Relaxed surfaces of NiPt (P-3m1)

Miller indices refer to the conventional cell with roughly a = 5.4 Å, c = 6.4 Å. A slab's termination, or an adsorbate's site, needn't be the most stable one. Unless it was free, the lattice is the bulk crystal's, which may come from another functional.

A (0001) slab (12 Ni and 12 Pt atoms), relaxed in r2SCAN:
24
Lattice="5.3521 0 0 -2.6761 4.6351 0 0 0 24.8334" pbc="T T F"
Pt 0 1.545 7.153
Ni 2.676 1.545 7.201
Pt -1.338 3.862 7.153
Pt 1.338 3.862 7.153
Ni 0 0 9.19
Ni -1.336 2.318 9.205
Ni 1.336 2.318 9.205
Ni 0 4.633 9.205
Pt 1.343 0.775 11.244
Pt 4.01 0.775 11.244
Pt 2.676 3.085 11.244
Ni 0 3.09 11.274
Ni 2.676 1.545 13.56
Pt 0 1.55 13.59
Pt -1.333 3.86 13.59
Pt 1.333 3.86 13.59
Ni 0 0 15.643
Ni 2.676 0.002 15.628
Ni 1.34 2.316 15.628
Ni 4.012 2.316 15.628
Ni 0 3.09 17.632
Pt 1.338 0.773 17.68
Pt 4.014 0.773 17.68
Pt 2.676 3.09 17.68

A (0001) slab with O added as an adsorbate (36 Ni, 1 O and 36 Pt atoms, net moment 0.2 μB), relaxed in r2SCAN with the first 36 atoms held:
73
Lattice="0 9.2701 0 -8.0282 4.6351 0 0 0 24.8334" pbc="T T F"
Pt 0 1.545 5.903
Pt -6.69 3.862 5.903
Pt -4.014 3.862 5.903
Pt -1.338 3.862 5.903
Pt -2.676 6.18 5.903
Pt -6.69 8.497 5.903
Pt -4.014 8.497 5.903
Pt -1.338 8.497 5.903
Pt -5.352 10.815 5.903
Ni -2.676 1.545 5.951
Ni -5.352 6.18 5.951
Ni 0 6.18 5.951
Ni 0 0 7.94
Ni -2.676 4.635 7.94
Ni -5.352 9.27 7.94
Ni -4.016 2.318 7.955
Ni -1.336 2.318 7.955
Ni -5.352 4.633 7.955
Ni 0 4.633 7.955
Ni -6.692 6.954 7.955
Ni -4.012 6.954 7.955
Ni -1.34 6.954 7.955
Ni -2.676 9.268 7.955
Ni -6.688 11.589 7.955
Pt -1.343 0.775 9.994
Ni -5.352 3.09 10.024
Pt -2.676 3.085 9.994
Ni 0 3.09 10.024
Pt -6.686 5.41 9.994
Pt -4.019 5.41 9.994
Pt -1.334 5.41 9.994
Pt -5.352 7.72 9.994
Ni -2.676 7.725 10.024
Pt 0 7.72 9.994
Pt -6.695 10.045 9.994
Pt -4.01 10.045 9.994
Ni -2.685 1.55 12.306
Pt -0.006 1.55 12.346
Pt -4.03 3.868 12.345
Pt -1.341 3.861 12.338
Ni -5.359 6.182 12.312
Pt -2.676 6.19 12.337
Ni -0.005 6.185 12.312
Pt -6.699 8.493 12.337
Pt -4.014 8.501 12.338
Pt -1.346 8.5 12.346
Pt -5.364 10.826 12.345
Pt -6.694 3.865 12.359
Ni -0.014 0.008 14.419
Ni -4.044 2.335 14.393
Ni -1.359 2.316 14.372
Ni -5.356 4.645 14.399
Ni -2.683 4.64 14.384
Ni -0.004 4.64 14.367
Ni -6.701 6.939 14.393
Ni -4.02 6.953 14.367
Ni -1.331 6.969 14.393
Ni -5.36 9.273 14.384
Ni -2.685 9.289 14.372
Ni -6.701 11.586 14.399
Pt -1.371 0.792 16.439
Pt -2.682 3.099 16.422
Ni -0.011 3.078 16.367
Pt -3.987 5.44 16.426
Pt -1.343 5.392 16.412
Pt -5.341 7.737 16.412
Ni -2.672 7.741 16.367
Pt -6.705 10.002 16.426
Pt -4.025 10.043 16.422
Ni -5.3 3.06 16.488
Pt -6.689 5.478 16.507
Pt -0.06 7.689 16.507
O -6.529 3.77 17.671

A (0001) slab with O added as an adsorbate (36 Ni, 1 O and 36 Pt atoms, net moment 0.1 μB), relaxed in r2SCAN with the first 36 atoms held:
73
Lattice="0 9.2701 0 -8.0282 4.6351 0 0 0 24.8334" pbc="T T F"
Pt 0 1.545 5.903
Pt -6.69 3.862 5.903
Pt -4.014 3.862 5.903
Pt -1.338 3.862 5.903
Pt -2.676 6.18 5.903
Pt -6.69 8.497 5.903
Pt -4.014 8.497 5.903
Pt -1.338 8.497 5.903
Pt -5.352 10.815 5.903
Ni -2.676 1.545 5.951
Ni -5.352 6.18 5.951
Ni 0 6.18 5.951
Ni 0 0 7.94
Ni -2.676 4.635 7.94
Ni -5.352 9.27 7.94
Ni -4.016 2.318 7.955
Ni -1.336 2.318 7.955
Ni -5.352 4.633 7.955
Ni 0 4.633 7.955
Ni -6.692 6.954 7.955
Ni -4.012 6.954 7.955
Ni -1.34 6.954 7.955
Ni -2.676 9.268 7.955
Ni -6.688 11.589 7.955
Pt -1.343 0.775 9.994
Ni -5.352 3.09 10.024
Pt -2.676 3.085 9.994
Ni 0 3.09 10.024
Pt -6.686 5.41 9.994
Pt -4.019 5.41 9.994
Pt -1.334 5.41 9.994
Pt -5.352 7.72 9.994
Ni -2.676 7.725 10.024
Pt 0 7.72 9.994
Pt -6.695 10.045 9.994
Pt -4.01 10.045 9.994
Ni -2.676 1.545 12.32
Pt -0.005 1.55 12.344
Pt -6.686 3.86 12.345
Pt -1.331 3.861 12.338
Ni -5.353 6.175 12.31
Pt -2.675 6.182 12.342
Pt -6.691 8.496 12.342
Pt -4.009 8.492 12.338
Pt -1.345 8.5 12.344
Ni -8.024 10.818 12.31
Pt -4.016 3.857 12.354
Pt -5.348 10.82 12.354
Ni -0.004 0.002 14.395
Ni -4.002 2.31 14.394
Ni -1.35 2.343 14.401
Ni -5.358 4.613 14.398
Ni -2.656 4.615 14.403
Ni -6.689 6.945 14.37
Ni -4.021 6.943 14.37
Ni -1.331 6.956 14.37
Ni -8.023 9.281 14.37
Ni -5.325 9.263 14.403
Ni -2.704 9.268 14.401
Ni -6.674 11.603 14.398
Pt -1.318 0.761 16.431
Ni -0.008 3.083 16.374
Pt -6.689 5.415 16.43
Pt -4.006 5.442 16.423
Pt -1.336 5.426 16.419
Pt -5.367 7.714 16.419
Ni -2.673 7.735 16.374
Pt -0.006 7.72 16.43
Pt -6.716 10.018 16.423
Ni -5.411 3.124 16.502
Pt -2.629 3.125 16.515
Pt -4.021 9.985 16.515
O -4.176 2.411 17.692
